Relaxed structures from a DFT study of the fcc Ir(111) / D513 Ni2Al3(11-20) junction

They can include metastable forms and reference structures, such as a clean host or a free molecule. Learned potentials proposed many of the starting structures, and made any amorphous part.

The stack (30 Al, 55 Ir and 20 Ni atoms), relaxed in r2SCAN under constraints:
105
Lattice="7.0656 0 0 0.2569 9.7614 0 0 0 32" pbc="T T F"
Ir 3.066 0.566 6.5
Ir 0.52 1.453 6.5
Ir 5.04 2.341 6.5
Ir 2.494 3.228 6.5
Ir 7.014 4.116 6.5
Ir 4.468 5.003 6.5
Ir 1.922 5.89 6.5
Ir 6.441 6.778 6.5
Ir 3.895 7.665 6.5
Ir 1.349 8.553 6.5
Ir 5.869 9.44 6.5
Ir 1.549 0.275 8.732
Ir 6.069 1.163 8.732
Ir 3.523 2.05 8.732
Ir 0.977 2.938 8.732
Ir 5.496 3.825 8.732
Ir 2.95 4.712 8.732
Ir 0.405 5.6 8.732
Ir 4.924 6.487 8.732
Ir 2.378 7.374 8.732
Ir 6.898 8.262 8.732
Ir 4.352 9.149 8.732
Ir 4.549 0.87 10.931
Ir 2.001 1.768 10.943
Ir 6.52 2.653 10.941
Ir 3.975 3.542 10.942
Ir 0.86 7.075 10.948
Ir 5.383 7.962 10.935
Ir 2.84 8.849 10.933
Ir 0.289 9.741 10.932
Ir 1.429 4.423 10.952
Ir 5.952 5.309 10.953
Ir 3.404 6.196 10.952
Ir 3.033 0.568 13.136
Ir 4.99 2.357 13.142
Ir 1.323 8.556 13.14
Ir 0.487 1.465 13.154
Ir 2.452 3.254 13.196
Ir 6.976 4.139 13.184
Ir 4.426 5.023 13.204
Ir 1.891 5.906 13.19
Ir 6.412 6.788 13.204
Ir 3.878 7.67 13.189
Ir 5.845 9.449 13.152
Ir 1.535 0.284 15.343
Ir 6.029 1.209 15.353
Ir 3.471 2.041 15.383
Ir 0.922 2.94 15.385
Ir 5.438 3.833 15.416
Ir 2.372 7.418 15.425
Ir 6.902 8.306 15.378
Ir 4.35 9.213 15.387
Ir 2.913 4.732 15.46
Ir 4.907 6.504 15.457
Ir 0.368 5.628 15.553
Al 1.569 1.512 17.506
Ni 6.278 2.485 17.531
Al 3.861 3.289 17.488
Al 3.938 7.942 17.476
Ni 1.527 8.765 17.54
Al 6.213 9.719 17.494
Ni 1.475 3.993 17.576
Al 6.148 4.898 17.605
Al 1.664 6.341 17.598
Ni 6.322 7.25 17.58
Al 2.562 0.006 19.507
Al 4.984 1.47 19.508
Ni 2.662 2.471 19.492
Al 0.325 3.17 19.542
Ni 5.041 3.881 19.526
Ni 2.761 7.357 19.524
Al 0.41 8.069 19.539
Ni 5.138 8.768 19.489
Al 2.725 4.892 19.576
Al 5.078 6.349 19.574
Al 6.116 0.015 21.511
Al 1.429 1.462 21.511
Ni 6.173 2.462 21.518
Al 3.84 3.163 21.519
Ni 1.511 3.892 21.53
Al 6.255 4.89 21.526
Al 1.545 6.35 21.525
Ni 6.29 7.348 21.53
Al 3.96 8.075 21.518
Ni 1.628 8.776 21.518
Al 2.583 0.014 23.503
Al 4.959 1.464 23.503
Ni 2.639 2.467 23.503
Al 0.303 3.179 23.503
Ni 5.032 3.892 23.503
Al 2.712 4.895 23.503
Al 5.087 6.345 23.503
Ni 2.768 7.347 23.503
Al 0.431 8.06 23.503
Ni 5.16 8.773 23.503
Al 6.116 0.014 25.493
Al 1.426 1.464 25.493
Ni 6.172 2.467 25.493
Al 3.835 3.179 25.493
Ni 1.499 3.892 25.493
Al 6.245 4.895 25.493
Al 1.555 6.345 25.493
Ni 6.301 7.347 25.493
Al 3.964 8.06 25.493
Ni 1.627 8.773 25.493

The stack (30 Al, 55 Ir and 20 Ni atoms), relaxed in r2SCAN under constraints:
105
Lattice="7.0656 0 0 0.2569 9.7614 0 0 0 32" pbc="T T F"
Ir 3.066 0.566 6.5
Ir 0.52 1.453 6.5
Ir 5.04 2.341 6.5
Ir 2.494 3.228 6.5
Ir 7.014 4.116 6.5
Ir 4.468 5.003 6.5
Ir 1.922 5.89 6.5
Ir 6.441 6.778 6.5
Ir 3.895 7.665 6.5
Ir 1.349 8.553 6.5
Ir 5.869 9.44 6.5
Ir 1.549 0.275 8.732
Ir 6.069 1.163 8.732
Ir 3.523 2.05 8.732
Ir 0.977 2.938 8.732
Ir 5.496 3.825 8.732
Ir 2.95 4.712 8.732
Ir 0.405 5.6 8.732
Ir 4.924 6.487 8.732
Ir 2.378 7.374 8.732
Ir 6.898 8.262 8.732
Ir 4.352 9.149 8.732
Ir 2.002 1.755 10.949
Ir 6.526 2.645 10.949
Ir 3.985 3.523 10.935
Ir 1.433 4.416 10.931
Ir 5.952 5.305 10.93
Ir 3.404 6.202 10.946
Ir 0.855 7.087 10.943
Ir 5.375 7.977 10.942
Ir 2.827 8.864 10.942
Ir 0.285 9.749 10.947
Ir 4.548 0.87 10.954
Ir 2.461 3.239 13.146
Ir 4.434 5.006 13.127
Ir 3.027 0.58 13.191
Ir 0.487 1.459 13.2
Ir 5.016 2.348 13.198
Ir 6.99 4.131 13.175
Ir 1.886 5.9 13.158
Ir 6.398 6.786 13.153
Ir 3.858 7.691 13.186
Ir 1.305 8.574 13.169
Ir 5.825 9.462 13.195
Ir 2.336 7.397 15.349
Ir 6.035 1.172 15.437
Ir 3.494 2.084 15.436
Ir 0.975 2.962 15.371
Ir 5.486 3.885 15.408
Ir 2.952 4.721 15.359
Ir 0.403 5.659 15.431
Ir 4.898 6.474 15.363
Ir 6.825 8.268 15.4
Ir 4.303 9.16 15.465
Ir 1.491 0.279 15.571
Al 4.973 2.548 17.467
Ni 2.554 3.452 17.547
Al 0.175 4.302 17.47
Al 2.494 5.994 17.465
Al 5.215 7.72 17.471
Al 2.696 1.031 17.61
Ni 0.301 1.867 17.558
Ni 4.891 5.135 17.613
Ni 2.806 8.448 17.558
Al 0.416 9.217 17.598
Ni 3.876 6.881 19.408
Al 6.096 1.016 19.542
Ni 3.763 2.013 19.532
Al 1.391 2.726 19.527
Ni 6.091 3.464 19.456
Al 3.693 4.419 19.543
Al 1.57 7.702 19.521
Ni 6.294 8.327 19.548
Al 6.168 5.907 19.563
Al 4 9.321 19.573
Al 2.528 1.017 21.509
Ni 0.205 2.028 21.507
Al 4.942 2.745 21.513
Ni 2.599 3.446 21.51
Al 0.29 4.445 21.508
Al 2.651 5.906 21.511
Ni 0.338 6.893 21.47
Al 5.058 7.597 21.512
Ni 2.746 8.322 21.518
Al 0.42 9.332 21.535
Al 6.062 1.016 23.492
Ni 3.742 2.018 23.492
Al 1.406 2.731 23.492
Ni 6.135 3.444 23.492
Al 3.815 4.447 23.492
Al 6.191 5.896 23.492
Ni 3.871 6.899 23.492
Al 1.534 7.612 23.492
Ni 6.263 8.325 23.492
Al 3.943 9.327 23.492
Al 2.529 1.016 25.481
Ni 0.21 2.018 25.481
Al 4.939 2.731 25.481
Ni 2.602 3.444 25.481
Al 0.282 4.447 25.481
Al 2.658 5.896 25.481
Ni 0.338 6.899 25.481
Al 5.067 7.612 25.481
Ni 2.73 8.325 25.481
Al 0.411 9.327 25.481

The stack (30 Al, 55 Ir and 20 Ni atoms), relaxed in r2SCAN under constraints:
105
Lattice="7.0656 0 0 0.2569 9.7614 0 0 0 32" pbc="T T F"
Ir 3.066 0.566 6.5
Ir 0.52 1.453 6.5
Ir 5.04 2.341 6.5
Ir 2.494 3.228 6.5
Ir 7.014 4.116 6.5
Ir 4.468 5.003 6.5
Ir 1.922 5.89 6.5
Ir 6.441 6.778 6.5
Ir 3.895 7.665 6.5
Ir 1.349 8.553 6.5
Ir 5.869 9.44 6.5
Ir 1.549 0.275 8.732
Ir 6.069 1.163 8.732
Ir 3.523 2.05 8.732
Ir 0.977 2.938 8.732
Ir 5.496 3.825 8.732
Ir 2.95 4.712 8.732
Ir 0.405 5.6 8.732
Ir 4.924 6.487 8.732
Ir 2.378 7.374 8.732
Ir 6.898 8.262 8.732
Ir 4.352 9.149 8.732
Ir 4.554 0.867 10.942
Ir 2.003 1.763 10.942
Ir 6.516 2.648 10.939
Ir 1.424 4.424 10.943
Ir 3.406 6.194 10.937
Ir 0.862 7.077 10.937
Ir 5.381 7.965 10.935
Ir 2.838 8.851 10.938
Ir 0.289 9.749 10.947
Ir 3.973 3.539 10.952
Ir 5.945 5.308 10.95
Ir 3.028 0.57 13.135
Ir 1.318 8.548 13.14
Ir 0.48 1.479 13.174
Ir 4.99 2.36 13.158
Ir 2.442 3.253 13.199
Ir 6.972 4.132 13.166
Ir 4.431 5.015 13.217
Ir 1.899 5.902 13.178
Ir 6.407 6.789 13.179
Ir 3.876 7.669 13.181
Ir 5.849 9.446 13.177
Ir 1.522 0.284 15.321
Ir 6.038 1.202 15.384
Ir 3.459 2.049 15.374
Ir 2.904 4.734 15.437
Ir 0.381 5.629 15.409
Ir 4.915 6.519 15.434
Ir 2.355 7.436 15.444
Ir 6.903 8.266 15.424
Ir 4.351 9.185 15.374
Ir 0.931 2.968 15.462
Ir 5.455 3.827 15.477
Al 1.508 1.553 17.484
Al 3.916 3.192 17.516
Al 6.382 4.919 17.534
Al 1.613 6.285 17.542
Al 4.014 7.946 17.53
Ni 1.645 8.806 17.536
Al 6.375 9.582 17.479
Ni 3.838 0.736 17.569
Ni 6.276 2.433 17.616
Ni 3.998 5.535 17.587
Ni 0.276 0.652 19.435
Ni 5.128 4.08 19.496
Al 2.781 4.876 19.537
Al 0.485 7.961 19.519
Ni 5.191 8.966 19.495
Al 2.861 9.662 19.485
Al 4.978 1.621 19.555
Al 0.348 3.11 19.618
Ni 0.44 5.534 19.565
Al 5.187 6.528 19.553
Ni 3.82 0.635 21.504
Al 1.523 1.631 21.517
Al 3.887 3.095 21.516
Ni 1.571 4.088 21.483
Al 6.286 4.814 21.532
Ni 3.964 5.52 21.523
Al 1.639 6.533 21.532
Al 4.002 7.973 21.506
Ni 1.684 8.983 21.496
Al 6.419 9.688 21.494
Ni 0.293 0.638 23.493
Al 5.039 1.641 23.493
Al 0.348 3.091 23.493
Ni 5.095 4.093 23.493
Al 2.758 4.806 23.493
Ni 0.421 5.519 23.493
Al 5.167 6.522 23.493
Al 0.477 7.971 23.493
Ni 5.223 8.974 23.493
Al 2.886 9.687 23.493
Ni 3.825 0.638 25.482
Al 1.506 1.641 25.482
Al 3.881 3.091 25.482
Ni 1.562 4.093 25.482
Al 6.291 4.806 25.482
Ni 3.954 5.519 25.482
Al 1.634 6.522 25.482
Al 4.01 7.971 25.482
Ni 1.69 8.974 25.482
Al 6.419 9.687 25.482

The stack (30 Al, 55 Ir and 20 Ni atoms), relaxed in r2SCAN under constraints:
105
Lattice="7.0656 0 0 0.2569 9.7614 0 0 0 32" pbc="T T F"
Ir 3.066 0.566 6.5
Ir 0.52 1.453 6.5
Ir 5.04 2.341 6.5
Ir 2.494 3.228 6.5
Ir 7.014 4.116 6.5
Ir 4.468 5.003 6.5
Ir 1.922 5.89 6.5
Ir 6.441 6.778 6.5
Ir 3.895 7.665 6.5
Ir 1.349 8.553 6.5
Ir 5.869 9.44 6.5
Ir 1.549 0.275 8.732
Ir 6.069 1.163 8.732
Ir 3.523 2.05 8.732
Ir 0.977 2.938 8.732
Ir 5.496 3.825 8.732
Ir 2.95 4.712 8.732
Ir 0.405 5.6 8.732
Ir 4.924 6.487 8.732
Ir 2.378 7.374 8.732
Ir 6.898 8.262 8.732
Ir 4.352 9.149 8.732
Ir 4.553 0.875 10.949
Ir 2.005 1.753 10.94
Ir 6.525 2.648 10.948
Ir 3.977 3.528 10.948
Ir 5.952 5.31 10.936
Ir 3.405 6.193 10.938
Ir 0.855 7.086 10.948
Ir 5.374 7.971 10.938
Ir 2.83 8.863 10.944
Ir 0.288 9.746 10.937
Ir 1.431 4.419 10.95
Ir 5.829 9.46 13.149
Ir 3.037 0.587 13.186
Ir 0.491 1.469 13.161
Ir 5.009 2.362 13.2
Ir 2.456 3.23 13.174
Ir 6.984 4.135 13.18
Ir 4.437 5.014 13.159
Ir 1.88 5.91 13.168
Ir 6.4 6.792 13.178
Ir 3.855 7.684 13.153
Ir 1.311 8.571 13.177
Ir 1.528 0.308 15.429
Ir 6.083 1.125 15.405
Ir 0.916 2.939 15.422
Ir 5.49 3.877 15.427
Ir 2.942 4.7 15.355
Ir 0.354 5.622 15.422
Ir 4.829 6.498 15.427
Ir 2.343 7.399 15.385
Ir 6.845 8.278 15.416
Ir 4.341 9.138 15.382
Ir 3.547 2.061 15.528
Al 2.485 3.274 17.412
Al 2.079 5.834 17.369
Al 3.18 0.521 17.507
Al 5.464 2.329 17.489
Ni 7.036 4.336 17.548
Al 6.079 6.823 17.497
Al 1.174 8.663 17.482
Ni 3.6 7.819 17.572
Ni 5.81 9.414 17.555
Ni 0.769 1.452 17.662
Ni 6.743 3.036 19.547
Al 4.441 3.839 19.546
Ni 2.109 4.499 19.471
Ni 6.976 7.953 19.518
Al 4.63 8.667 19.544
Ni 2.264 9.436 19.498
Al 6.612 0.605 19.569
Al 2.293 7.02 19.645
Al 6.97 5.524 19.661
Al 1.938 2.054 19.751
Ni 3.249 3.088 21.546
Ni 5.649 4.524 21.521
Al 5.723 6.973 21.544
Al 1.068 8.708 21.537
Al 3.254 0.631 21.56
Al 5.589 2.092 21.558
Al 0.916 3.814 21.561
Al 3.341 5.508 21.558
Ni 3.414 7.979 21.551
Ni 5.791 9.387 21.552
Al 6.745 0.641 23.532
Al 2.055 2.091 23.532
Ni 6.801 3.093 23.532
Al 4.464 3.806 23.532
Ni 2.128 4.519 23.532
Al 6.874 5.522 23.532
Al 2.184 6.971 23.532
Ni 6.93 7.974 23.532
Al 4.593 8.687 23.532
Ni 2.256 9.399 23.532
Al 3.212 0.641 25.521
Al 5.588 2.091 25.521
Ni 3.268 3.093 25.521
Al 0.932 3.806 25.521
Ni 5.66 4.519 25.521
Al 3.341 5.522 25.521
Al 5.716 6.971 25.521
Ni 3.397 7.974 25.521
Al 1.06 8.687 25.521
Ni 5.789 9.399 25.521

The stack (30 Al, 55 Ir and 20 Ni atoms), relaxed in r2SCAN under constraints:
105
Lattice="7.0656 0 0 0.2569 9.7614 0 0 0 32" pbc="T T F"
Ir 3.066 0.566 6.5
Ir 0.52 1.453 6.5
Ir 5.04 2.341 6.5
Ir 2.494 3.228 6.5
Ir 7.014 4.116 6.5
Ir 4.468 5.003 6.5
Ir 1.922 5.89 6.5
Ir 6.441 6.778 6.5
Ir 3.895 7.665 6.5
Ir 1.349 8.553 6.5
Ir 5.869 9.44 6.5
Ir 1.549 0.275 8.732
Ir 6.069 1.163 8.732
Ir 3.523 2.05 8.732
Ir 0.977 2.938 8.732
Ir 5.496 3.825 8.732
Ir 2.95 4.712 8.732
Ir 0.405 5.6 8.732
Ir 4.924 6.487 8.732
Ir 2.378 7.374 8.732
Ir 6.898 8.262 8.732
Ir 4.352 9.149 8.732
Ir 1.999 1.763 10.943
Ir 6.519 2.648 10.94
Ir 3.975 3.537 10.935
Ir 1.433 4.416 10.944
Ir 5.95 5.305 10.942
Ir 3.405 6.193 10.948
Ir 0.863 7.08 10.94
Ir 5.378 7.966 10.932
Ir 2.832 8.857 10.936
Ir 0.283 9.74 10.946
Ir 4.547 0.879 10.952
Ir 0.482 1.47 13.149
Ir 3.021 0.584 13.174
Ir 5.007 2.366 13.192
Ir 2.462 3.24 13.181
Ir 6.972 4.142 13.175
Ir 4.449 5.014 13.19
Ir 1.896 5.885 13.189
Ir 6.417 6.794 13.16
Ir 3.856 7.675 13.16
Ir 1.319 8.555 13.173
Ir 5.824 9.465 13.153
Ir 1.518 0.287 15.422
Ir 6.057 1.173 15.419
Ir 3.506 2.056 15.415
Ir 0.924 2.968 15.387
Ir 4.92 6.542 15.385
Ir 2.352 7.38 15.406
Ir 6.855 8.308 15.367
Ir 4.31 9.179 15.371
Ir 5.482 3.834 15.47
Ir 2.95 4.722 15.471
Ir 0.383 5.629 15.46
Al 1.853 1.78 17.43
Ni 6.56 2.503 17.542
Al 1.382 4.442 17.451
Al 4.22 5.604 17.508
Al 7.173 7.088 17.526
Al 2.458 8.72 17.488
Ni 7.191 9.672 17.544
Al 4.617 0.838 17.562
Ni 4.007 3.247 17.572
Ni 4.838 8.013 17.559
Al 5.668 3.756 19.424
Ni 1.01 3.254 19.507
Ni 3.341 4.692 19.542
Ni 1.159 8.13 19.505
Al 5.896 8.818 19.523
Ni 3.541 9.569 19.466
Al 0.785 0.808 19.611
Al 3.526 7.151 19.578
Al 3.277 2.232 19.681
Al 1.154 5.737 19.767
Al 4.491 0.78 21.535
Ni 4.526 3.238 21.539
Ni 6.878 4.67 21.488
Al 4.583 5.656 21.518
Ni 4.666 8.13 21.534
Al 2.328 8.848 21.517
Ni 7.047 9.556 21.544
Al 6.837 2.26 21.577
Al 2.173 3.935 21.556
Al 6.938 7.14 21.571
Al 0.936 0.794 23.521
Al 3.311 2.244 23.521
Ni 0.992 3.247 23.521
Al 5.72 3.959 23.521
Ni 3.384 4.672 23.521
Al 1.064 5.675 23.521
Al 3.44 7.124 23.521
Ni 1.12 8.127 23.521
Al 5.849 8.84 23.521
Ni 3.512 9.553 23.521
Al 4.468 0.794 25.51
Al 6.844 2.244 25.51
Ni 4.524 3.247 25.51
Al 2.188 3.959 25.51
Ni 6.917 4.672 25.51
Al 4.597 5.675 25.51
Al 6.972 7.124 25.51
Ni 4.653 8.127 25.51
Al 2.316 8.84 25.51
Ni 7.045 9.553 25.51

The stack (30 Al, 54 Ir and 20 Ni atoms), relaxed in r2SCAN under constraints:
104
Lattice="7.0656 0 0 0.2569 9.7614 0 0 0 32" pbc="T T F"
Ir 3.066 0.566 6.5
Ir 0.52 1.453 6.5
Ir 5.04 2.341 6.5
Ir 2.494 3.228 6.5
Ir 7.014 4.116 6.5
Ir 4.468 5.003 6.5
Ir 1.922 5.89 6.5
Ir 6.441 6.778 6.5
Ir 3.895 7.665 6.5
Ir 1.349 8.553 6.5
Ir 5.869 9.44 6.5
Ir 1.549 0.275 8.732
Ir 6.069 1.163 8.732
Ir 3.523 2.05 8.732
Ir 0.977 2.938 8.732
Ir 5.496 3.825 8.732
Ir 2.95 4.712 8.732
Ir 0.405 5.6 8.732
Ir 4.924 6.487 8.732
Ir 2.378 7.374 8.732
Ir 6.898 8.262 8.732
Ir 4.352 9.149 8.732
Ir 4.546 0.871 10.944
Ir 2.002 1.753 10.934
Ir 6.532 2.647 10.937
Ir 3.981 3.532 10.93
Ir 1.433 4.422 10.933
Ir 5.955 5.316 10.943
Ir 3.406 6.199 10.942
Ir 0.859 7.088 10.947
Ir 5.378 7.971 10.946
Ir 0.281 9.744 10.949
Ir 2.832 8.858 10.951
Ir 5.015 2.353 13.137
Ir 3.038 0.572 13.205
Ir 0.495 1.455 13.178
Ir 2.463 3.247 13.159
Ir 6.995 4.148 13.179
Ir 4.46 5.012 13.166
Ir 1.864 5.896 13.152
Ir 6.418 6.779 13.21
Ir 3.86 7.681 13.177
Ir 1.303 8.559 13.213
Ir 5.835 9.457 13.174
Ir 0.963 2.993 15.35
Ir 5.503 3.866 15.346
Ir 2.901 4.749 15.335
Ir 1.517 0.312 15.445
Ir 6.04 1.188 15.418
Ir 3.535 2.117 15.375
Ir 4.887 6.481 15.353
Ir 2.278 7.337 15.381
Ir 6.854 8.265 15.415
Ir 4.283 9.124 15.528
Al 0.607 6.782 17.311
Al 0.445 1.751 17.448
Ni 5.083 2.544 17.508
Al 2.656 3.506 17.455
Al 5.2 5.029 17.518
Ni 2.956 6.03 17.506
Ni 5.342 7.529 17.525
Al 5.239 0.133 17.578
Ni 2.847 1.057 17.552
Al 2.908 8.46 17.556
Ni 6.486 6.023 19.38
Al 1.58 0.141 19.527
Ni 6.332 1.152 19.49
Al 3.978 1.874 19.509
Ni 1.631 2.56 19.463
Al 6.389 3.561 19.452
Al 1.728 5.025 19.467
Al 4.135 6.747 19.488
Ni 1.785 7.436 19.462
Al 6.563 8.442 19.525
Al 5.249 5.017 21.449
Al 5.11 0.139 21.471
Ni 2.787 1.137 21.485
Al 0.457 1.866 21.477
Ni 5.193 2.572 21.475
Al 2.871 3.57 21.467
Ni 2.926 6.016 21.467
Al 0.589 6.712 21.456
Ni 5.328 7.44 21.471
Al 3.005 8.441 21.475
Al 1.585 0.135 23.451
Ni 6.331 1.138 23.451
Al 3.994 1.851 23.451
Ni 1.657 2.563 23.451
Al 6.403 3.566 23.451
Al 1.713 5.016 23.451
Ni 6.459 6.018 23.451
Al 4.122 6.731 23.451
Ni 1.786 7.444 23.451
Al 6.532 8.447 23.451
Al 5.117 0.135 25.441
Ni 2.798 1.138 25.441
Al 0.461 1.851 25.441
Ni 5.19 2.563 25.441
Al 2.87 3.566 25.441
Al 5.246 5.016 25.441
Ni 2.926 6.018 25.441
Al 0.59 6.731 25.441
Ni 5.318 7.444 25.441
Al 2.999 8.447 25.441

One of the parted halves (55 Ir atoms), relaxed in r2SCAN with the first 22 atoms held:
55
Lattice="7.0656 0 0 0.2569 9.7614 0 0 0 32" pbc="T T F"
Ir 3.066 0.566 6.5
Ir 0.52 1.453 6.5
Ir 5.04 2.341 6.5
Ir 2.494 3.228 6.5
Ir 7.014 4.116 6.5
Ir 4.468 5.003 6.5
Ir 1.922 5.89 6.5
Ir 6.441 6.778 6.5
Ir 3.895 7.665 6.5
Ir 1.349 8.553 6.5
Ir 5.869 9.44 6.5
Ir 1.549 0.275 8.732
Ir 6.069 1.163 8.732
Ir 3.523 2.05 8.732
Ir 0.977 2.938 8.732
Ir 5.496 3.825 8.732
Ir 2.95 4.712 8.732
Ir 0.405 5.6 8.732
Ir 4.924 6.487 8.732
Ir 2.378 7.374 8.732
Ir 6.898 8.262 8.732
Ir 4.352 9.149 8.732
Ir 4.551 0.873 10.951
Ir 2.005 1.76 10.951
Ir 6.525 2.647 10.951
Ir 3.978 3.535 10.951
Ir 1.432 4.422 10.951
Ir 5.952 5.31 10.951
Ir 3.406 6.197 10.951
Ir 0.86 7.084 10.951
Ir 5.38 7.972 10.951
Ir 2.834 8.859 10.951
Ir 0.288 9.747 10.951
Ir 3.034 0.582 13.178
Ir 0.488 1.469 13.178
Ir 5.008 2.356 13.178
Ir 2.462 3.244 13.179
Ir 6.981 4.131 13.178
Ir 4.435 5.019 13.178
Ir 1.889 5.906 13.178
Ir 6.409 6.793 13.179
Ir 3.863 7.681 13.178
Ir 1.317 8.568 13.178
Ir 5.837 9.456 13.178
Ir 1.513 0.292 15.366
Ir 6.033 1.18 15.366
Ir 3.487 2.067 15.366
Ir 0.941 2.955 15.366
Ir 5.46 3.842 15.366
Ir 2.914 4.73 15.366
Ir 0.368 5.616 15.366
Ir 4.888 6.505 15.366
Ir 2.342 7.392 15.366
Ir 6.862 8.279 15.366
Ir 4.316 9.167 15.366

One of the parted halves (30 Al and 20 Ni atoms), relaxed in r2SCAN with the first 20 atoms held:
50
Lattice="7.0656 0 0 0.2569 9.7614 0 0 0 32" pbc="T T F"
Al 2.583 0.014 23.503
Al 4.959 1.464 23.503
Ni 2.639 2.467 23.503
Al 0.303 3.179 23.503
Ni 5.032 3.892 23.503
Al 2.712 4.895 23.503
Al 5.087 6.345 23.503
Ni 2.768 7.347 23.503
Al 0.431 8.06 23.503
Ni 5.16 8.773 23.503
Al 6.116 0.014 25.493
Al 1.426 1.464 25.493
Ni 6.172 2.467 25.493
Al 3.835 3.179 25.493
Ni 1.499 3.892 25.493
Al 6.245 4.895 25.493
Al 1.555 6.345 25.493
Ni 6.301 7.347 25.493
Al 3.964 8.06 25.493
Ni 1.627 8.773 25.493
Al 3.836 3.179 17.519
Al 3.964 8.06 17.519
Al 6.165 0.027 17.56
Al 1.376 1.45 17.562
Ni 6.187 2.494 17.625
Ni 1.482 3.864 17.625
Al 6.293 4.907 17.56
Al 1.504 6.33 17.562
Ni 6.316 7.374 17.625
Ni 1.611 8.744 17.625
Al 2.583 0.011 19.501
Al 4.96 1.467 19.501
Al 2.711 4.891 19.501
Al 5.089 6.348 19.501
Ni 2.653 2.455 19.552
Al 0.302 3.18 19.554
Ni 5.017 3.904 19.553
Ni 2.782 7.336 19.552
Al 0.431 8.061 19.554
Ni 5.145 8.784 19.553
Al 6.113 0.021 21.517
Al 1.429 1.457 21.516
Ni 6.169 2.465 21.525
Al 3.835 3.179 21.522
Ni 1.501 3.894 21.525
Al 6.241 4.901 21.517
Al 1.557 6.338 21.516
Ni 6.298 7.345 21.525
Al 3.963 8.059 21.522
Ni 1.63 8.775 21.525
